Relaxed structures: MgTi on amorphous HfO2

The learned potential PET-MAD made the oxide and the electrode by melting and quenching. DFT then relaxed the atoms toward forces of 0.1 eV/Å.

A periodic stack of oxide and electrode (Hf42Mg30O84Ti29), relaxed in r2SCAN:
185
Lattice="10.5 0 0 0 10.5 0 0 0 25.5607" pbc="T T T"
O 9.883 0.512 0.038
O 7.019 1.137 0.109
O 6.415 5.245 0.125
O 4.211 3.861 0.218
Hf 3.176 2.059 0.254
O 8.488 3.687 0.525
Hf 6.469 3.194 0.78
O 4.43 8.807 0.926
Hf 5.624 10.482 1.012
O 9.843 5.813 1.084
O 1.894 8.758 1.136
O 3.689 6.39 1.232
O 7.095 9.045 1.206
Hf 5.691 7.007 1.353
Hf 10.487 3.883 1.496
O 2.447 0.643 1.645
O 9.884 8.471 1.558
O 4.922 1.962 1.684
O 2.125 3.157 1.69
Hf 0.358 10.288 1.678
Hf 0.869 7.034 1.757
O 0.006 1.908 2.275
Hf 3.49 4.674 2.276
O 5.618 4.726 2.341
O 7.502 6.609 2.318
O 7.173 2.607 2.744
O 1.242 5.171 2.679
O 8.919 10.488 2.746
Hf 8.241 8.552 2.887
Hf 3.432 9.148 2.954
O 5.382 10.357 2.977
O 5.093 7.779 3.204
O 9.254 4.058 3.334
Hf 1.954 1.769 3.376
O 2.018 7.649 3.421
Hf 7.231 4.826 3.59
O 1.091 10.23 3.617
Hf 8.866 1.785 3.743
Hf 5.348 1.769 3.799
O 3.523 3.062 3.838
O 3.707 5.573 4.034
O 3.441 0.565 4.172
O 9.712 7.919 4.295
O 0.553 2.383 4.742
O 7.371 8.809 4.69
O 5.954 3.753 4.782
O 7.051 1.255 4.875
O 6.983 6.278 4.929
Hf 0.087 4.346 4.996
O 3.575 8.641 5.112
Hf 2.544 6.807 5.221
O 9.398 0.489 5.35
Hf 5.543 7.847 5.338
Hf 0.33 9.423 5.42
Hf 4.09 4.199 5.614
O 1.92 4.837 5.818
O 4.685 2 5.977
O 9.504 5.599 6.022
Hf 8.501 7.3 5.966
O 5.506 9.802 6.117
Hf 3.71 0.148 6.196
O 1.647 0.053 6.446
Ti 6.79 2.759 6.395
O 4.275 6.277 6.366
O 1.211 7.784 6.373
Hf 7.554 10.312 6.353
Ti 9.928 2.011 6.639
O 9.315 8.992 6.855
O 6.85 7.934 6.996
Ti 8.902 4.263 7.392
Ti 1.808 4.115 7.806
Ti 4.55 2.35 8.069
Mg 1.689 1.122 8.2
Mg 1.574 7.397 8.335
Ti 4.063 5.188 8.42
Ti 7.865 1.86 8.615
Mg 6.669 6.973 8.679
Mg 9.419 9.87 8.783
Ti 6.571 4.129 8.873
Mg 6.011 10.083 9.101
Ti 10.383 3.034 9.389
Mg 9.49 5.984 9.641
Ti 2.853 3.077 10.149
Mg 3.304 0.105 10.247
Ti 1.824 5.36 10.411
Mg 4.211 7.637 10.394
Mg 5.587 2.127 10.818
Mg 0.563 0.645 11.177
Mg 8.001 0.366 11.354
Mg 1.424 8.129 11.378
Mg 8.179 3.576 11.467
Mg 4.806 4.928 11.522
Mg 6.947 7.617 12.088
Mg 0.678 3.283 12.348
Mg 5.178 10.068 12.312
Mg 9.804 6.017 12.523
Ti 3.294 2.033 12.915
Ti 9.649 8.915 12.941
Ti 1.881 9.984 13.615
Mg 2.586 4.899 13.658
Ti 3.94 7.841 13.659
Mg 9.391 1.407 13.773
Mg 6.35 2.193 13.773
Mg 6.285 5.571 14.153
Ti 7.41 9.694 14.243
Ti 0.942 7.463 14.424
Mg 9.712 4.342 14.872
Ti 4.278 0.185 14.962
Ti 1.739 1.869 15.032
Ti 8.7 7.367 15.146
Ti 10.05 9.695 15.45
Ti 5.681 8.402 15.789
Mg 3.959 5.897 16.037
Ti 2.797 8.56 15.993
Mg 4.358 2.841 16.054
Ti 6.831 0.755 16.317
Mg 9.674 1.925 16.739
Mg 7.152 4.08 16.681
Ti 1.533 0.192 17.187
Mg 1.198 4.756 17.261
Ti 8.039 8.974 17.263
Ti 0.19 7.846 17.437
Mg 4.381 10.21 17.775
O 10.37 6.066 18.304
O 7.233 4.92 18.469
Mg 3.44 7.245 18.586
O 2.787 0.801 18.88
Ti 9.828 10.356 18.863
Hf 8.39 6.481 19.023
O 7.265 8.199 18.991
Hf 1.229 2.197 19.368
O 1.629 4.222 19.354
Ti 1.755 9.346 19.531
O 5.357 10.369 19.471
O 9.843 1.943 19.857
O 4.513 3.133 20.035
Hf 1.028 6.206 20.045
Hf 6.125 4.449 20.119
Hf 4.228 1.166 20.451
O 3.184 6.149 20.511
Hf 6.779 9.379 20.529
O 8.74 10.231 20.587
O 9.588 6.091 20.714
O 7.129 6.014 20.778
O 7.537 3.415 21.011
O 2.972 9.953 21.087
O 2.316 2.157 21.176
Hf 8.562 1.672 21.409
Hf 3.067 4.173 21.368
O 1.137 7.98 21.398
O 6.592 0.864 21.533
Hf 3.251 7.927 21.735
O 5.315 8.326 21.719
O 1.222 5.002 21.854
Hf 9.976 9.083 21.893
O 4.974 4.775 21.959
O 8.011 8.302 21.956
Hf 8.612 4.977 22.059
O 0.314 0.56 22.488
O 4.293 1.253 22.512
O 9.494 3.116 22.616
Hf 2.416 0.466 22.805
Hf 6.588 7.647 23.243
O 7.154 5.597 23.347
O 2.85 6.609 23.341
O 8.369 0.928 23.441
O 3.027 3.993 23.464
Hf 6.087 1.104 23.595
O 2.847 9.175 23.607
O 9.736 5.611 23.68
Hf 1.312 5.194 23.838
O 9.82 8.954 23.84
Hf 4.996 4.801 24.008
O 6.51 9.592 24.041
Hf 10.237 1.835 24.083
O 6.106 3.074 24.154
O 1.783 1.468 24.446
O 5.042 7.009 24.564
O 7.865 7.584 24.908
O 4.479 0.757 24.984
O 0.511 3.611 25.049
Hf 8.382 9.664 24.981
Hf 3.092 7.787 25.106
Hf 8.402 5.678 25.25
O 1.504 6.509 25.439

A periodic stack of oxide and electrode (Hf42Mg30O84Ti29), relaxed in r2SCAN:
185
Lattice="10.5 0 0 0 10.5 0 0 0 25.7005" pbc="T T T"
O 5.543 3.895 0.195
O 4.541 9.397 0.185
Hf 1.03 0.273 0.389
O 7.632 5.744 0.395
O 9.41 7.681 0.484
O 7.189 9.09 0.49
O 9.422 0.165 0.576
Hf 4.536 5.653 0.663
O 3.052 7.158 0.684
Hf 7.774 3.802 0.987
Hf 0.916 7.217 0.973
Hf 3.708 2.744 1.093
O 5.385 1.358 1.173
Hf 7.574 7.431 1.466
O 1.787 3.08 1.632
O 0.675 5.337 1.679
O 9.59 3.096 1.793
O 2.012 9.291 1.758
O 5.47 7.172 1.996
Hf 3.913 8.652 2.06
O 4.047 4.612 2.271
O 0.627 0.637 2.418
O 7.382 2.481 2.581
Hf 9.169 1.095 2.694
O 7.025 5.067 2.78
O 0.26 7.689 2.89
O 3.888 2.174 3
O 7.456 0.016 3.079
Hf 5.75 1.339 3.187
Hf 0.539 3.838 3.204
O 4.685 10.055 3.18
O 7.92 7.649 3.447
Hf 1.096 9.475 3.644
O 3.057 8.158 3.912
O 9.52 5.02 3.989
Hf 3.541 3.922 4.156
O 1.882 5.255 4.203
Hf 6.072 6.446 4.16
O 9.662 9.963 4.24
O 9.433 2.386 4.3
Hf 7.816 3.792 4.269
O 1.799 2.758 4.376
O 5.711 3.087 4.468
Hf 9.667 6.95 4.462
O 2.331 0.031 4.829
O 4.339 5.779 4.897
Hf 7.623 9.56 4.886
O 5.916 8.312 5.022
O 6.01 0.453 5.186
Hf 4.199 9.631 5.249
O 7.243 5.496 5.397
O 0.746 8.055 5.44
Hf 2.485 6.73 5.529
O 8.679 8.02 6.028
Hf 2.064 1.644 6.081
O 3.701 3.185 6.123
O 7.55 2.978 6.186
Hf 5.452 2.125 6.335
O 8.338 0.116 6.547
O 3.411 8.334 6.549
O 3.954 0.721 6.656
O 0.566 2.962 6.747
Ti 10.107 9.518 6.666
Hf 9.285 2.012 6.834
Ti 10.453 6.831 7.229
Mg 7.351 4.719 7.296
Mg 3.814 4.391 7.815
Ti 7.872 7.813 7.913
Ti 2.203 8.774 8.052
Ti 0.806 3.758 8.454
Ti 8.176 10.41 8.721
Ti 0.525 0.619 8.856
Mg 3.383 1.355 8.904
Ti 1.802 6.327 8.929
Mg 6.069 2.591 9.28
Ti 10.152 8.452 9.309
Mg 9.006 5.606 9.522
Mg 5.88 6.081 9.71
Ti 9.138 2.491 9.929
Ti 5.164 9.589 9.885
Ti 2.153 9.855 10.591
Ti 7.5 8.364 10.721
Mg 3.618 4.211 10.914
Ti 1.313 1.986 11.127
Mg 3.386 7.364 11.137
Ti 6.976 0.61 11.153
Ti 9.787 0.189 11.271
Mg 0.674 5.008 11.345
Ti 4.209 1.22 11.782
Ti 6.874 3.773 11.775
Mg 0.339 7.875 12.229
Ti 8.473 6.058 12.399
Ti 9.396 3.006 12.742
Ti 5.422 9.423 12.66
Mg 5.639 6.411 12.822
Ti 2.713 9.554 13.053
Mg 8.335 9.22 13.373
Mg 1.784 3.483 13.564
Mg 6.69 1.569 13.729
Ti 0.584 0.86 13.779
Mg 4.659 3.875 13.95
Mg 2.593 6.437 14.129
Ti 7.592 4.392 14.306
Ti 10.028 5.501 14.432
Mg 3.572 1.092 14.806
Mg 0.464 8.733 15.142
Mg 7.32 7.314 15.169
Ti 8.911 0.613 15.413
Mg 4.273 8.626 15.527
Ti 9.857 3.084 15.697
Ti 6.71 10.2 16.066
Mg 6.372 2.688 16.324
Mg 2.172 3.719 16.338
Mg 4.973 5.569 16.688
Ti 0.795 0.776 16.8
Mg 0.768 6.347 17.023
Mg 8.117 5.196 17.138
Mg 8.903 8.713 17.425
Mg 4.529 0.689 17.54
Mg 8.322 1.467 18.006
Mg 5.902 8.341 18.246
Mg 10.488 3.526 18.54
O 1.331 0.34 18.66
O 4.143 5.21 18.689
O 1.648 7.081 18.766
O 4.188 1.721 19.165
Hf 2.328 5.323 19.386
O 9.328 8.244 19.452
Hf 0.88 8.881 19.467
O 1.614 3.187 19.799
O 7.953 1.425 19.966
Hf 5.601 5.722 19.962
Hf 2.466 1.308 20.091
O 6.424 3.854 20.103
O 5.104 7.826 20.141
O 9.65 4.072 20.322
Hf 5.92 1.799 20.381
Hf 8.271 9.944 20.381
O 2.569 9.638 20.549
O 6.17 10.282 20.666
O 7.376 6.06 21.133
O 10.267 9.995 21.096
O 0.727 7.677 21.173
Hf 4.487 9.389 21.294
O 2.034 5.104 21.399
Hf 9.262 7.179 21.363
O 4.147 1.075 21.544
Hf 8.012 4.03 21.533
Hf 0.633 3.577 21.738
O 7.801 8.489 21.709
O 4.722 5.747 21.858
O 1.669 1.787 21.978
O 6.718 2.478 22.197
O 9.492 5.418 22.488
O 9.392 2.721 22.595
Hf 0.944 9.069 22.701
Hf 6.224 6.864 22.848
O 5.062 8.57 23.027
Hf 3.032 5.306 23.174
O 2.376 7.247 23.21
O 2.849 9.939 23.235
O 4.07 3.426 23.259
O 9.874 7.902 23.331
Hf 3.169 1.523 23.389
O 7.049 4.838 23.411
O 1.435 3.984 23.59
Hf 5.942 3.173 23.908
O 10.311 10.451 23.866
O 7.697 0.111 24.065
O 5.099 1.226 24.078
O 7.608 7.433 24.165
Hf 9.181 1.715 24.282
Hf 9.087 5.96 24.434
O 4.704 6.449 24.407
Hf 3.462 8.322 24.48
Hf 8.855 9.143 24.732
O 0.525 6.03 25.023
O 9.265 4.03 25.122
O 1.39 8.889 25.111
O 0.403 2.056 25.218
O 7.4 2.271 25.275
Hf 6.111 0.207 25.444
O 2.796 1.345 25.47
O 3.006 4.547 25.506
Hf 0.888 4.037 25.691

A periodic stack of oxide and electrode (Hf42Mg30O84Ti29), relaxed in r2SCAN:
185
Lattice="10.5 0 0 0 10.5 0 0 0 25.2333" pbc="T T T"
Hf 3.091 9.662 0.107
Hf 8.066 4.926 0.157
Hf 0.346 6.958 0.196
Hf 8.004 9.858 0.323
Hf 5.423 7.195 0.566
O 9.442 8.47 0.71
O 1.692 0.524 1.012
O 4.952 3.518 1.029
O 6.87 1.188 1.234
O 4.246 0.782 1.29
O 9.75 5.517 1.325
O 1.705 5.745 1.311
O 6.397 9.038 1.336
O 7.115 6.316 1.494
O 3.796 8.436 1.55
O 10.289 2.568 1.696
O 2.524 3.266 1.681
O 4.184 5.982 1.689
O 1.204 8.133 1.73
O 7.803 3.862 1.922
O 8.918 0.002 2.169
Hf 8.404 2.021 2.481
Hf 0.771 4.242 2.537
Hf 5.742 0.005 2.614
Hf 4.369 4.257 2.726
Hf 10.171 8.994 2.745
Hf 2.51 1.238 2.783
Hf 2.71 7.135 2.783
Hf 8.025 5.63 3.221
O 9.098 7.385 3.492
O 1.174 10.431 3.508
O 2.509 5.112 3.617
O 3.975 -0.001 3.689
O 5.926 5.117 3.68
O 6.656 1.546 3.881
O 1.432 2.736 3.916
O 9.664 4.399 3.87
O 4.161 2.809 4.213
O 6.495 9.476 4.237
O 9.135 1.65 4.321
O 4.175 7.427 4.257
O 1.341 7.666 4.353
O 9.573 9.549 4.733
Hf 7.855 0.282 5.326
O 7.561 6.276 5.268
Hf 4.662 9.209 5.307
Hf 10.201 2.887 5.479
Hf 5.33 6.051 5.485
Hf 2.693 3.425 5.575
Hf 0.919 10.162 5.6
Hf 5.676 2.413 5.716
Hf 8.919 7.792 5.652
Hf 1.622 6.465 5.936
O 1.016 4.443 6.035
O 3.478 5.343 6.044
O 1.378 1.703 6.122
O 5.343 0.404 6.226
O 2.809 9.53 6.169
O 6.091 4.29 6.264
O 10.113 6.406 6.469
O 5.522 7.777 6.497
O 7.451 1.821 6.61
O 7.897 9.278 6.692
Mg 7.944 4.896 6.779
O 4.002 2.591 6.922
Mg 3.906 0.631 7.645
Mg 0.192 4.431 7.953
Ti 1.927 9.061 8
Ti 0.713 1.371 8.062
Ti 8.666 2.343 8.062
Mg 6.732 8.228 8.087
Ti 9.382 9.755 8.19
Ti 10.342 7.32 8.315
Mg 3.67 3.268 8.968
Mg 2.473 6.307 9.207
Mg 8.313 5.289 9.749
Mg 4.068 8.905 9.906
Mg 6.804 0.239 10.005
Ti 2.239 0.737 10.13
Mg 5.439 6.048 10.127
Ti 1.095 3.21 10.346
Ti 0.657 9.025 10.267
Ti 9.861 0.965 10.522
Ti 8.588 8.388 10.504
Mg 6.384 3.061 10.921
Mg 0.239 6.272 11.061
Mg 9.149 3.539 12.047
Ti 3.657 3.49 12.126
Mg 5.756 8.766 12.137
Ti 4.447 1.083 12.283
Mg 3.326 6.494 12.259
Ti 1.534 1.551 12.512
Mg 2.772 9.312 12.655
Mg 10.151 9.367 12.931
Mg 7.499 0.835 13.043
Mg 6.281 5.588 13.036
Mg 1.262 4.441 13.075
Mg 9.38 6.286 13.649
Mg 7.489 8.431 14.256
Mg 9.947 1.981 14.373
Ti 5.614 2.772 14.531
Ti 2.94 2.369 14.689
Ti 4.652 7.858 14.82
Ti 5.265 0.074 14.878
Mg 1.66 7.215 14.868
Ti 3.881 5.021 14.954
Mg 1.704 10.247 15.117
Mg 8.211 4.079 15.187
Ti 0.777 4.46 15.795
Mg 9.313 10.058 15.798
Ti 6.492 6.23 15.989
Ti 7.325 1.555 16.355
Mg 9.308 7.167 16.538
Ti 0.745 1.902 16.863
Ti 6.412 8.87 16.889
Ti 4.729 1.537 16.998
Mg 3.469 9.313 17.032
Ti 4.162 6.369 17.261
Ti 3.004 3.718 17.36
Ti 5.853 3.933 17.421
Ti 1.332 6.152 17.785
Ti 9.333 4.528 17.864
Hf 0.704 9.618 18.247
O 0.074 7.666 18.311
O 0.773 1.23 18.721
Hf 6.65 6.487 18.789
O 4.667 0.516 18.852
O 6.627 8.704 18.991
O 2.617 9.612 19.012
O 2.508 3.469 19.304
O 6.692 3.959 19.292
O 8.538 5.853 19.34
Hf 2.828 1.376 19.411
O 9.659 3.29 19.378
O 4.578 7.023 19.431
O 7.846 1.144 19.557
O 9.698 9.86 19.624
O 1.645 5.995 19.824
Hf 4.67 9.086 19.842
Hf 5.965 1.948 19.883
Hf 3.54 5.268 19.872
Mg 0.836 4.144 20.086
Hf 10.286 6.984 20.224
Hf 9.785 1.354 20.265
Hf 7.801 9.626 20.515
Hf 8.163 4.185 20.703
O 5.956 0.027 20.99
O 3.989 1.956 21.029
O 1.562 0.844 21.122
O 8.765 7.925 21.241
O 10.008 5.293 21.377
O 0.883 8.214 21.352
O 4.539 4.875 21.502
O 6.849 2.805 21.686
O 6.278 8.214 21.714
O 3.706 9.289 21.715
O 9.479 2.831 21.846
O 8.693 0.397 21.902
O 1.621 3.67 21.865
O 7.213 5.427 21.986
Hf 1.805 9.544 22.317
Hf 2.666 2.131 22.604
Hf 7.784 7.192 22.825
Hf 5.499 9.681 22.949
Hf 0.199 4.472 23.114
Hf 5.55 4.681 23.134
Hf 8.13 1.993 23.183
O 1.325 0.774 23.544
O 4.133 3.176 23.779
O 3.942 0.53 23.896
O 6.546 0.749 23.866
O 9.325 6.214 24.012
O 7.362 8.806 23.952
O 1.427 5.723 24.096
O 1.735 8.677 24.225
O 6.833 3.391 24.339
O 9.403 3.454 24.344
O 6.666 6.138 24.314
O 1.569 3.19 24.36
O 4.292 5.757 24.379
O 4.676 8.567 24.414
O 9.154 0.855 24.69
Hf 0.434 1.683 25.143
Hf 5.275 1.907 25.073
Hf 2.901 4.608 25.188
